Relaxed structures: P21/m Ir4Si5(001) on Pm-3n Nb3Sn(100)

4 cells of Ir4Si5(001) on 3 of Nb3Sn(100), with [010] along [011]; the film is strained by +3.6% and −4.8% in the plane and +0.3% along its normal. The learned potential PET-MAD placed the film on the substrate, for up to three pairs of terminations. DFT then relaxed up to 6 Å on each side of the interface, with the rest of the substrate held and the rest of the film rigid, and the same atoms of each slab alone.

The interface (32 Ir, 45 Nb, 40 Si and 15 Sn atoms), relaxed in r2SCAN+rVV10:
132
Lattice="5.2912 5.2912 0 -10.5823 5.2912 0 0 0 38.4" pbc="T T F"
Sn -2.651 2.638 7.076
Sn -7.942 7.929 7.076
Sn -2.651 7.929 7.076
Nb -9.339 5.28 7.375
Nb -6.545 5.284 7.384
Nb -4.048 5.28 7.375
Nb -1.253 5.284 7.384
Nb 1.244 5.28 7.375
Nb 4.038 5.284 7.384
Nb -0.005 2.642 8.404
Nb -5.296 7.933 8.404
Nb -0.005 7.933 8.404
Nb -7.939 3.972 9.77
Nb -2.648 3.971 9.77
Nb 2.643 3.971 9.77
Nb -7.938 6.607 9.776
Nb -2.647 6.607 9.776
Nb 2.644 6.607 9.776
Sn -5.291 5.288 9.92
Sn 0 5.288 9.92
Sn -5.291 10.58 9.92
Nb -0.003 2.642 11.127
Nb -5.294 7.933 11.127
Nb -0.003 7.933 11.127
Sn -2.646 2.646 12.461
Sn 2.646 2.646 12.461
Nb -9.259 5.291 12.461
Nb -6.614 5.291 12.461
Nb -3.968 5.291 12.461
Nb -1.323 5.291 12.461
Nb 1.323 5.291 12.461
Nb 3.968 5.291 12.461
Sn -2.646 7.937 12.461
Nb -0.007 2.669 13.79
Nb -5.287 7.924 13.757
Nb -0.001 7.89 13.786
Sn -0.009 0.034 15.04
Nb -7.928 3.983 15.06
Nb 2.614 3.987 15.072
Sn -5.254 5.251 15.062
Nb -7.915 6.575 15.065
Nb -2.624 6.57 15.1
Nb 2.629 6.62 15.148
Nb -2.64 3.942 15.162
Sn -0.022 5.264 15.158
Nb -5.259 7.933 16.412
Nb 0.098 7.887 16.507
Nb 0.042 2.626 16.609
Nb -9.268 5.207 17.604
Nb -6.625 5.284 17.584
Nb 1.377 5.306 17.708
Nb 4.027 5.307 17.664
Sn -7.888 7.924 17.656
Sn -2.55 7.948 17.675
Nb -3.981 5.295 17.77
Sn -2.502 2.684 17.852
Nb -1.272 5.294 17.943
Nb -5.199 7.951 18.976
Nb 0.363 7.607 19.305
Nb 0.344 2.537 19.552
Si -8.326 6.012 19.83
Si -5.707 4.634 19.887
Si 2.856 5.384 20.027
Si -3.334 6.576 20.058
Ir -5.33 10.455 20.305
Ir -3.289 4.192 20.393
Ir -7.443 8.263 20.474
Ir -1.145 6.268 20.694
Ir -0.683 3.762 21.547
Ir -4.595 7.962 21.634
Ir -7.034 5.311 21.698
Ir 1.796 6.64 21.695
Si -0.995 1.411 21.895
Si 1.649 4.148 21.94
Si -2.123 8.158 21.916
Si -4.666 5.492 22.036
Si -9.689 4.993 22.619
Si -3.016 3.647 22.73
Si -7.008 7.683 22.733
Si -0.365 6.281 22.893
Si 0.09 3.093 23.681
Si 2.724 5.786 23.731
Si -3.82 7.16 23.749
Si -6.445 4.462 23.813
Ir -0.387 0.935 24.291
Ir 2.257 3.619 24.309
Ir -8.091 6.029 24.324
Ir -4.089 2.127 24.383
Ir -1.456 4.708 24.357
Ir -4.267 4.975 24.352
Ir -1.665 7.602 24.361
Ir -5.428 8.691 24.355
Si -1.933 2.557 25.412
Si 0.713 5.202 25.412
Si -5.901 6.525 25.412
Si -3.255 9.171 25.412
Si 1.415 1.832 26.239
Si -5.199 3.155 26.239
Si 4.06 4.478 26.239
Si -2.554 5.8 26.239
Ir -0.742 1.345 27.138
Ir 1.904 3.991 27.138
Ir -0.971 4.22 27.086
Ir -4.71 5.314 27.138
Ir -7.585 5.543 27.086
Ir 1.674 6.866 27.086
Ir -2.064 7.959 27.138
Ir -4.94 8.189 27.086
Si -3.133 3.74 28.022
Si -9.747 5.063 28.022
Si -0.488 6.386 28.022
Si -7.102 7.709 28.022
Si 0.186 3.062 28.869
Si -6.428 4.385 28.869
Si 2.832 5.708 28.869
Si -3.782 7.031 28.869
Ir -1.421 4.672 29.807
Ir -8.036 5.995 29.807
Ir 1.224 7.318 29.807
Ir -5.39 8.641 29.807
Ir -0.31 0.914 29.935
Ir 2.335 3.559 29.935
Ir -4.279 4.882 29.935
Ir -1.633 7.528 29.935
Si -1.915 2.522 30.457
Si 0.73 5.168 30.457
Si -5.884 6.491 30.457
Si -3.238 9.136 30.457
Si 1.321 1.927 31.386
Si -5.293 3.25 31.386
Si 3.967 4.573 31.386
Si -2.647 5.895 31.386

The strained slab of P21/m Ir4Si5(001) alone (32 Ir and 40 Si atoms), relaxed in r2SCAN+rVV10:
72
Lattice="5.2912 5.2912 0 -10.5823 5.2912 0 0 0 25.6" pbc="T T F"
Si -8.671 6.478 7.148
Si 3.241 5.143 7.17
Si -5.759 3.559 7.268
Si -3.233 6.326 7.255
Ir -3.518 4.045 7.6
Ir -0.953 6.61 7.6
Ir -7.199 8.136 7.642
Ir -5.04 10.297 7.638
Ir -7.197 5 8.626
Ir 1.959 6.424 8.666
Ir -4.574 7.661 8.695
Ir -0.741 3.831 8.765
Si -0.877 1.424 8.879
Si 1.668 3.968 8.879
Si -4.86 5.315 9.018
Si -2.226 7.954 9.017
Si -3.022 3.458 9.783
Si -0.364 6.116 9.784
Si -6.992 7.464 9.824
Si -4.372 10.083 9.821
Si 2.771 5.608 10.707
Si 0.112 2.98 10.751
Si -6.491 4.295 10.785
Si -3.827 6.925 10.798
Ir -0.371 0.82 11.344
Ir 2.273 3.462 11.347
Ir -1.477 4.575 11.426
Ir -4.321 4.76 11.369
Ir -8.076 5.879 11.374
Ir 1.193 7.197 11.381
Ir -1.661 7.419 11.37
Ir -5.421 8.519 11.406
Si -1.939 2.39 12.448
Si 0.707 5.036 12.448
Si -5.907 6.359 12.448
Si -3.261 9.004 12.448
Si 1.409 1.666 13.276
Si -5.205 2.988 13.276
Si 4.054 4.311 13.276
Si -2.559 5.634 13.276
Ir -0.977 4.054 14.123
Ir -7.591 5.377 14.123
Ir 1.668 6.7 14.123
Ir -4.946 8.023 14.123
Ir -0.748 1.179 14.175
Ir 1.898 3.825 14.175
Ir -4.716 5.147 14.175
Ir -2.07 7.793 14.175
Si -3.139 3.574 15.059
Si -9.753 4.897 15.059
Si -0.494 6.219 15.059
Si -7.108 7.542 15.059
Si 0.18 2.896 15.906
Si -6.434 4.219 15.906
Si 2.826 5.541 15.906
Si -3.788 6.864 15.906
Ir -1.428 4.506 16.845
Ir -8.041 5.829 16.845
Ir 1.218 7.152 16.845
Ir -5.396 8.475 16.845
Ir -0.317 0.747 16.972
Ir 2.329 3.393 16.972
Ir -4.285 4.716 16.972
Ir -1.639 7.361 16.972
Si -1.921 2.356 17.494
Si 0.724 5.001 17.494
Si -5.89 6.324 17.494
Si -3.244 8.97 17.494
Si 1.315 1.761 18.423
Si -5.299 3.083 18.423
Si 3.961 4.406 18.423
Si -2.653 5.729 18.423

The interface (32 Ir, 45 Nb, 40 Si and 15 Sn atoms), relaxed in r2SCAN+rVV10:
132
Lattice="5.2912 5.2912 0 -10.5823 5.2912 0 0 0 38.4" pbc="T T F"
Sn -2.651 2.638 7.151
Sn -7.942 7.929 7.151
Sn -2.651 7.929 7.151
Nb -9.339 5.28 7.45
Nb -6.545 5.284 7.459
Nb -4.048 5.28 7.45
Nb -1.253 5.284 7.459
Nb 1.244 5.28 7.45
Nb 4.038 5.284 7.459
Nb -0.005 2.642 8.479
Nb -5.296 7.933 8.479
Nb -0.005 7.933 8.479
Nb -7.939 3.972 9.845
Nb -2.648 3.971 9.845
Nb 2.643 3.971 9.845
Nb -7.938 6.607 9.851
Nb -2.647 6.607 9.851
Nb 2.644 6.607 9.851
Sn -5.291 5.288 9.995
Sn 0 5.288 9.995
Sn -5.291 10.58 9.995
Nb -0.003 2.642 11.202
Nb -5.294 7.933 11.202
Nb -0.003 7.933 11.202
Sn -2.646 2.646 12.536
Sn 2.646 2.646 12.536
Nb -9.259 5.291 12.536
Nb -6.614 5.291 12.536
Nb -3.968 5.291 12.536
Nb -1.323 5.291 12.536
Nb 1.323 5.291 12.536
Nb 3.968 5.291 12.536
Sn -2.646 7.937 12.536
Nb -5.298 2.675 13.884
Nb -0.002 2.651 13.852
Nb -5.291 7.939 13.867
Nb 2.658 4.012 15.102
Sn 0.012 5.292 15.121
Sn -0.004 0.028 15.189
Nb -2.629 1.326 15.16
Nb -2.652 4.005 15.158
Sn -5.278 5.305 15.239
Nb -7.91 6.596 15.152
Nb -2.633 6.64 15.23
Nb -2.641 9.252 15.19
Nb -5.245 7.988 16.55
Nb 0.005 2.679 16.58
Nb -0.011 7.897 16.57
Sn 2.645 2.753 17.61
Sn -2.601 2.627 17.719
Nb -1.414 5.369 17.659
Nb -9.233 5.338 17.777
Nb 1.274 5.291 17.755
Nb -6.492 5.31 17.887
Sn -2.643 7.989 17.938
Nb 4.036 5.316 17.977
Nb -4.013 5.314 18.407
Nb -5.13 2.575 19.248
Nb -5.434 7.912 19.183
Nb 0.052 2.68 19.347
Si -7.872 6.546 19.812
Si 2.3 4.706 20.053
Si -0.197 5.417 20.053
Si -9.732 4.888 20.247
Si -2.585 3.03 20.269
Si -6.351 4.015 20.849
Si -3.545 6.557 20.802
Ir 4.142 5.415 21.351
Ir -4.104 4.369 21.532
Ir 2.536 2.915 21.613
Ir 1.479 6.668 21.572
Ir -1.328 6.989 21.619
Ir -5.09 8.198 21.703
Ir -1.07 4.039 21.826
Si 0.316 1.993 21.851
Ir -7.905 5.413 21.854
Si -5.614 6.009 22.619
Si -2.926 8.49 22.629
Si 1.091 4.594 22.706
Si -1.931 2.08 22.828
Si -4.96 2.639 23.432
Si -2.279 5.331 23.474
Si -6.262 9.265 23.506
Si -8.782 6.649 23.766
Ir -0.438 0.876 24.25
Ir -4.423 4.789 24.334
Ir 1.914 6.348 24.415
Ir -1.791 7.461 24.424
Ir -4.674 7.672 24.425
Ir 2.238 3.52 24.463
Ir -0.696 3.739 24.488
Ir -7.274 5.045 24.471
Si -2.874 3.232 25.302
Si -0.239 5.884 25.318
Si -4.178 9.817 25.289
Si -6.775 7.187 25.357
Si 0.475 2.527 26.151
Si -6.139 3.85 26.151
Si 3.121 5.173 26.151
Si -3.493 6.495 26.151
Ir -0.005 0.362 27.179
Ir 2.641 3.007 27.179
Ir -1.125 4.127 27.215
Ir -3.973 4.33 27.179
Ir -7.739 5.45 27.215
Ir 1.52 6.772 27.215
Ir -1.328 6.976 27.179
Ir -5.094 8.095 27.215
Si -1.593 1.95 27.801
Si 1.053 4.596 27.801
Si -5.561 5.919 27.801
Si -2.915 8.564 27.801
Si -5.066 2.781 28.8
Si -2.42 5.427 28.8
Si -9.034 6.75 28.8
Si -6.388 9.395 28.8
Si -0.57 3.581 29.572
Si -7.184 4.904 29.572
Si 2.076 6.227 29.572
Si -4.538 7.549 29.572
Ir -0.861 1.228 29.91
Ir 1.785 3.873 29.91
Ir -4.829 5.196 29.91
Ir -2.184 7.842 29.91
Ir -1.885 4.893 30.983
Ir -8.499 6.216 30.983
Ir 0.76 7.539 30.983
Ir -5.854 8.861 30.983
Si -2.247 2.611 31.293
Si 0.399 5.257 31.293
Si -6.215 6.58 31.293
Si -3.57 9.225 31.293

The strained slab of P21/m Ir4Si5(001) alone (32 Ir and 40 Si atoms), relaxed in r2SCAN+rVV10:
72
Lattice="5.2912 5.2912 0 -10.5823 5.2912 0 0 0 25.6" pbc="T T F"
Si -2.768 3.13 7.277
Si -0.122 5.776 7.277
Si -6.736 7.099 7.277
Si -4.09 9.744 7.277
Si 0.438 2.563 8.127
Si -6.176 3.886 8.127
Si 3.083 5.209 8.127
Si -3.531 6.531 8.127
Ir -1.16 4.167 8.701
Ir -7.774 5.49 8.701
Ir 1.486 6.813 8.701
Ir -5.128 8.136 8.701
Ir -0.072 0.426 8.783
Ir 2.574 3.071 8.783
Ir -4.04 4.394 8.783
Ir -1.395 7.04 8.783
Si -1.642 2.011 9.797
Si 1.004 4.657 9.797
Si -5.61 5.979 9.797
Si -2.965 8.625 9.797
Si -4.927 2.659 10.614
Si -2.282 5.304 10.614
Si -8.896 6.627 10.614
Si -6.25 9.272 10.614
Ir -0.467 0.846 11.519
Ir 2.179 3.491 11.519
Ir -0.701 3.73 11.486
Ir -4.435 4.814 11.519
Ir -7.315 5.053 11.486
Ir 1.944 6.375 11.486
Ir -1.79 7.46 11.519
Ir -4.669 7.698 11.486
Si -2.86 3.239 12.372
Si -0.215 5.885 12.372
Si -6.829 7.207 12.372
Si -4.183 9.853 12.372
Si 0.48 2.541 13.222
Si -6.134 3.864 13.222
Si 3.125 5.186 13.222
Si -3.489 6.509 13.222
Ir 0 0.376 14.25
Ir 2.645 3.021 14.25
Ir -1.121 4.141 14.287
Ir -3.969 4.344 14.25
Ir -7.735 5.463 14.287
Ir 1.525 6.786 14.287
Ir -1.323 6.989 14.25
Ir -5.089 8.109 14.287
Si -1.588 1.964 14.872
Si 1.058 4.61 14.872
Si -5.556 5.933 14.872
Si -2.911 8.578 14.872
Si -5.061 2.795 15.871
Si -2.415 5.441 15.871
Si -9.029 6.763 15.871
Si -6.384 9.409 15.871
Si -0.565 3.595 16.643
Si -7.179 4.918 16.643
Si 2.08 6.24 16.643
Si -4.534 7.563 16.643
Ir -0.856 1.242 16.981
Ir 1.789 3.887 16.981
Ir -4.825 5.21 16.981
Ir -2.179 7.856 16.981
Ir -1.881 4.907 18.055
Ir -8.495 6.23 18.055
Ir 0.765 7.552 18.055
Ir -5.849 8.875 18.055
Si -2.243 2.625 18.364
Si 0.403 5.27 18.364
Si -6.211 6.593 18.364
Si -3.565 9.239 18.364

The interface (32 Ir, 45 Nb, 40 Si and 15 Sn atoms), relaxed in r2SCAN+rVV10:
132
Lattice="5.2912 5.2912 0 -10.5823 5.2912 0 0 0 38.4" pbc="T T F"
Sn -2.651 2.638 7.258
Sn -7.942 7.929 7.258
Sn -2.651 7.929 7.258
Nb -9.339 5.28 7.557
Nb -6.545 5.284 7.566
Nb -4.048 5.28 7.557
Nb -1.253 5.284 7.566
Nb 1.244 5.28 7.557
Nb 4.038 5.284 7.566
Nb -0.005 2.642 8.586
Nb -5.296 7.933 8.586
Nb -0.005 7.933 8.586
Nb -7.939 3.972 9.952
Nb -2.648 3.971 9.952
Nb 2.643 3.971 9.952
Nb -7.938 6.607 9.958
Nb -2.647 6.607 9.958
Nb 2.644 6.607 9.958
Sn -5.291 5.288 10.101
Sn 0 5.288 10.101
Sn -5.291 10.58 10.101
Nb -0.003 2.642 11.309
Nb -5.294 7.933 11.309
Nb -0.003 7.933 11.309
Sn -2.646 2.646 12.643
Sn 2.646 2.646 12.643
Nb -9.259 5.291 12.643
Nb -6.614 5.291 12.643
Nb -3.968 5.291 12.643
Nb -1.323 5.291 12.643
Nb 1.323 5.291 12.643
Nb 3.968 5.291 12.643
Sn -2.646 7.937 12.643
Nb 0.008 2.662 13.935
Nb -5.286 7.945 13.926
Nb -5.294 2.647 13.977
Nb -2.64 3.989 15.249
Nb 2.625 3.992 15.245
Nb -7.946 6.578 15.243
Sn -0.013 0.021 15.258
Nb -7.951 3.983 15.252
Sn -5.306 5.277 15.319
Sn -0.012 5.309 15.328
Nb -2.628 6.61 15.301
Nb 2.624 6.614 15.27
Nb -5.286 7.966 16.597
Nb -0.077 2.633 16.662
Nb -5.272 2.672 16.767
Sn -2.708 2.672 17.845
Sn -7.97 7.886 17.764
Sn -2.626 8.018 17.828
Nb -9.348 5.284 17.942
Nb -3.952 5.334 17.914
Nb 3.952 5.259 17.866
Nb 1.332 5.288 17.963
Nb -6.59 5.308 18.095
Nb -1.263 5.331 18.051
Nb -5.226 7.797 19.116
Nb -0.263 2.878 19.323
Nb 0.103 7.707 19.746
Ir -2.441 6.947 20.242
Ir 2.476 3.384 20.264
Ir -0.347 0.311 20.362
Ir -4.801 4.994 20.381
Si -2.487 1.386 20.471
Si -2.222 4.553 20.517
Si -8.575 6.224 20.48
Si 0.813 5.075 20.57
Si -5.983 8.765 21.155
Si -6.963 4.385 21.291
Si -4.419 6.992 21.628
Si -0.455 2.938 21.757
Si -3.904 3.761 22.241
Si -1.244 6.427 22.228
Ir 1.077 6.759 22.269
Si -7.798 7.836 22.489
Si -5.076 10.403 22.637
Ir 1.172 4.12 23.033
Ir -8.202 5.668 23.009
Ir -2.675 8.107 23.038
Ir -1.513 1.35 23.107
Ir -1.769 4.304 23.086
Ir -5.412 5.295 23.184
Ir -5.591 8.179 23.304
Si -5.776 3.064 24.041
Si 0.704 1.913 24.145
Si -3.261 5.91 24.133
Si 3.315 4.525 24.201
Si -2.57 2.496 24.988
Si 0.067 5.132 24.978
Si -6.546 6.439 25.029
Si -3.85 9.105 25.005
Ir -2.076 4.64 25.846
Ir -8.69 5.963 25.846
Ir 0.57 7.286 25.846
Ir -6.044 8.608 25.846
Ir -0.987 0.908 25.856
Ir 1.659 3.554 25.856
Ir -4.955 4.877 25.856
Ir -2.31 7.522 25.856
Si -0.507 3.075 26.744
Si -7.121 4.398 26.744
Si 2.139 5.721 26.744
Si -4.475 7.044 26.744
Si -3.77 3.694 27.605
Si -1.124 6.34 27.605
Si -7.738 7.662 27.605
Si -5.093 10.308 27.605
Ir -1.421 1.346 28.595
Ir 1.225 3.992 28.595
Ir -1.605 4.176 28.597
Ir -5.389 5.314 28.595
Ir -8.219 5.498 28.597
Ir 1.04 6.821 28.597
Ir -2.743 7.96 28.595
Ir -5.574 8.144 28.597
Si 0.748 1.825 29.195
Si -5.866 3.148 29.195
Si 3.394 4.471 29.195
Si -3.22 5.794 29.195
Si -2.627 2.557 30.367
Si 0.019 5.202 30.367
Si -6.595 6.525 30.367
Si -3.95 9.171 30.367
Si -0.875 0.81 31.073
Si 1.77 3.455 31.073
Si -4.843 4.778 31.073
Si -2.198 7.424 31.073
Ir -2.473 5.054 31.165
Ir -9.086 6.377 31.165
Ir 0.173 7.7 31.165
Ir -6.441 9.023 31.165

The strained slab of P21/m Ir4Si5(001) alone (32 Ir and 40 Si atoms), relaxed in r2SCAN+rVV10:
72
Lattice="5.2912 5.2912 0 -10.5823 5.2912 0 0 0 24" pbc="T T F"
Ir -0.662 0.588 6.688
Ir 1.914 3.166 6.687
Ir -4.696 4.482 6.693
Ir -1.979 7.197 6.689
Si -2.376 4.87 6.836
Si -8.887 6.091 6.809
Si 0.405 7.379 6.786
Si -6.326 8.819 6.837
Si -7.083 4.276 7.521
Si 2.157 5.613 7.476
Si -4.408 6.886 7.535
Si -0.435 2.92 7.566
Si -3.909 3.706 8.662
Si -1.232 6.39 8.662
Si -7.874 7.696 8.662
Si -5.216 10.349 8.663
Ir -1.724 4.204 9.154
Ir -8.329 5.517 9.201
Ir 0.939 6.827 9.236
Ir -5.689 8.164 9.166
Ir -1.531 1.352 9.294
Ir 1.125 4.009 9.296
Ir -5.491 5.321 9.302
Ir -2.847 7.971 9.298
Si 0.644 1.837 10.277
Si -5.963 3.154 10.281
Si 3.303 4.472 10.278
Si -3.313 5.796 10.27
Si -2.611 2.463 11.132
Si 0.032 5.107 11.133
Si -6.578 6.432 11.132
Si -3.936 9.072 11.134
Ir -1.027 0.879 12.007
Ir 1.619 3.524 12.007
Ir -2.116 4.61 11.997
Ir -4.995 4.847 12.007
Ir -8.73 5.933 11.997
Ir 0.53 7.256 11.997
Ir -2.35 7.492 12.007
Ir -6.084 8.579 11.997
Si -0.547 3.045 12.896
Si -7.161 4.368 12.896
Si 2.099 5.691 12.896
Si -4.515 7.014 12.896
Si -3.81 3.664 13.757
Si -1.164 6.31 13.757
Si -7.778 7.633 13.757
Si -5.133 10.278 13.757
Ir -1.46 1.316 14.747
Ir 1.185 3.962 14.747
Ir -1.645 4.146 14.749
Ir -5.429 5.285 14.747
Ir -8.259 5.469 14.749
Ir 1 6.791 14.749
Ir -2.783 7.93 14.747
Ir -5.614 8.114 14.749
Si 0.708 1.795 15.347
Si -5.906 3.118 15.347
Si 3.354 4.441 15.347
Si -3.26 5.764 15.347
Si -2.667 2.527 16.519
Si -0.021 5.172 16.519
Si -6.635 6.495 16.519
Si -3.99 9.141 16.519
Si -0.915 0.78 17.225
Si 1.73 3.425 17.225
Si -4.883 4.748 17.225
Si -2.238 7.394 17.225
Ir -2.512 5.024 17.316
Ir -9.126 6.347 17.316
Ir 0.133 7.67 17.316
Ir -6.481 8.993 17.316
